Relaxed structures: P4/mmm MnPt(110) on P63/mmc Sr(10-10)

4 cells of MnPt(110) on 2 of Sr(10-10), with [1-12] along [1-21-3]; the film is strained by +4.5% and −0.4% in the plane and −2.3% along its normal. The learned potential PET-MAD placed the film on the substrate, for up to three pairs of terminations. DFT then relaxed up to 6 Å on each side of the interface, with the rest of the substrate held and the rest of the film rigid, and the same atoms of each slab alone.

The interface (24 Mn, 24 Pt and 16 Sr atoms), relaxed in r2SCAN+rVV10:
64
Lattice="4.2755 7.1022 0 -4.2755 7.1022 0 0 0 38.4" pbc="T T F"
Sr -2.135 5.324 7.276
Sr 2.14 5.324 7.276
Sr 0.001 1.772 8.47
Sr 0.001 8.874 8.47
Sr 0.002 5.329 10.915
Sr 0.002 12.432 10.915
Sr -2.138 8.878 12.158
Sr 2.138 8.878 12.158
Sr -2.138 5.327 14.627
Sr 2.138 5.327 14.627
Sr 0.044 1.623 15.539
Sr -0.023 9.028 15.599
Sr 0.164 12.361 18.772
Sr 1.363 3.345 18.893
Sr -0.834 6.81 18.859
Sr 2.302 8.797 18.965
Pt -0.298 2.514 21.393
Mn 0.241 5.162 21.412
Pt -2.447 6.06 21.367
Mn 3.452 6.942 21.401
Pt 0.752 7.83 21.393
Mn -1.888 8.707 21.4
Mn 1.262 10.539 21.402
Pt -1.375 11.394 21.376
Mn 1.301 3.402 23.329
Mn -0.847 6.949 23.328
Mn 2.366 8.726 23.324
Mn 0.229 12.28 23.322
Pt -1.377 4.287 23.358
Pt 1.835 6.065 23.36
Pt -3.509 7.838 23.362
Pt -0.306 9.615 23.364
Pt -0.304 2.512 25.318
Mn 0.23 5.174 25.307
Pt -2.445 6.061 25.32
Mn 3.434 6.955 25.309
Pt 0.762 7.837 25.318
Mn -1.908 8.726 25.308
Mn 1.302 10.498 25.309
Pt -1.371 11.391 25.319
Mn 1.299 3.399 27.276
Pt -1.373 4.287 27.276
Pt 1.833 6.062 27.276
Mn -0.839 6.95 27.276
Pt -3.511 7.838 27.276
Mn 2.368 8.726 27.276
Pt -0.304 9.613 27.276
Mn 0.23 12.277 27.276
Pt -0.304 2.511 29.229
Mn 0.23 5.175 29.229
Pt -2.442 6.062 29.229
Mn 3.437 6.95 29.229
Pt 0.764 7.838 29.229
Mn -1.908 8.726 29.229
Mn 1.299 10.501 29.229
Pt -1.373 11.389 29.229
Mn 1.299 3.399 31.181
Pt -1.373 4.287 31.181
Pt 1.833 6.062 31.181
Mn -0.839 6.95 31.181
Pt -3.511 7.838 31.181
Mn 2.368 8.726 31.181
Pt -0.304 9.613 31.181
Mn 0.23 12.277 31.181

The strained slab of P4/mmm MnPt(110) alone (24 Mn and 24 Pt atoms), relaxed in r2SCAN+rVV10:
48
Lattice="4.2755 7.1022 0 -4.2755 7.1022 0 0 0 23.04" pbc="T T F"
Mn 0.236 5.173 6.548
Mn 3.443 6.949 6.548
Mn -1.902 8.725 6.548
Mn 1.305 10.5 6.548
Pt -0.296 2.51 6.722
Pt -2.434 6.062 6.722
Pt 0.773 7.837 6.722
Pt -1.365 11.388 6.722
Mn 1.307 3.397 8.552
Pt -1.365 4.285 8.575
Pt 1.841 6.061 8.575
Mn -0.831 6.949 8.552
Pt -3.503 7.837 8.575
Mn 2.375 8.724 8.552
Pt -0.297 9.612 8.575
Mn 0.238 12.275 8.552
Pt -0.297 2.51 10.536
Mn 0.238 5.173 10.531
Pt -2.435 6.061 10.536
Mn 3.444 6.949 10.531
Pt 0.772 7.836 10.536
Mn -1.9 8.724 10.531
Mn 1.306 10.5 10.531
Pt -1.366 11.388 10.536
Mn 1.306 3.398 12.496
Pt -1.366 4.285 12.496
Pt 1.841 6.061 12.496
Mn -0.831 6.949 12.496
Pt -3.503 7.837 12.496
Mn 2.375 8.724 12.496
Pt -0.297 9.612 12.496
Mn 0.237 12.275 12.496
Pt -0.297 2.51 14.449
Mn 0.238 5.173 14.449
Pt -2.435 6.061 14.449
Mn 3.444 6.949 14.449
Pt 0.772 7.837 14.449
Mn -1.9 8.724 14.449
Mn 1.306 10.5 14.449
Pt -1.366 11.388 14.449
Mn 1.306 3.398 16.401
Pt -1.366 4.285 16.401
Pt 1.841 6.061 16.401
Mn -0.831 6.949 16.401
Pt -3.503 7.837 16.401
Mn 2.375 8.724 16.401
Pt -0.297 9.612 16.401
Mn 0.237 12.275 16.401
